Relaxed crystal structures

Sc2GaP (Cmcm), relaxed in r2SCAN+rVV10:
{"group": "Cmcm", "cell": {"a": 3.843, "b": 20.978, "c": 3.829}, "sites": [["Sc", "4c", 0, 0.0677, 0.25], ["Sc", "4c", 0, 0.3127, 0.25], ["Ga", "4c", 0, 0.4611, 0.25], ["P", "4c", 0, 0.1886, 0.25]]}
